Relaxed surfaces of GeSe2Li2 (P21/m)

Miller indices refer to the conventional cell with roughly a = 7.7 Å, b = 4.0 Å, c = 7.6 Å, beta = 108.8°. A slab's termination, or an adsorbate's site, needn't be the most stable one. Unless it was free, the lattice is the bulk crystal's, which may come from another functional.

A (101) slab (6 Ge, 12 Li and 12 Se atoms), relaxed in r2SCAN+rVV10:
30
Lattice="4.2321 0 0 0 12.5762 0 0 0 29.6851" pbc="T T F"
Se 3.174 0.233 7.782
Li 1.058 1.522 8.197
Li 3.174 10.367 8.691
Se 1.058 9.753 9.942
Ge 3.174 0.429 10.155
Se 3.174 2.73 10.643
Ge 1.058 11.903 10.918
Li 1.058 7.936 11.71
Li 1.058 2.186 12.086
Se 3.174 6.671 12.129
Li 3.174 4.144 12.871
Se 1.058 12.229 13.248
Li 3.174 11.17 14.129
Se 1.058 3.554 14.267
Ge 3.174 6.82 14.468
Ge 1.058 5.733 15.217
Se 3.174 8.999 15.418
Li 1.058 1.383 15.556
Se 3.174 0.324 16.437
Li 1.058 8.409 16.814
Se 1.058 5.882 17.556
Li 3.174 10.367 17.599
Li 3.174 4.617 17.975
Ge 3.174 0.65 18.767
Se 1.058 9.823 19.042
Ge 1.058 12.124 19.53
Se 3.174 2.8 19.743
Li 1.058 2.186 20.994
Li 3.174 11.03 21.488
Se 1.058 12.32 21.903
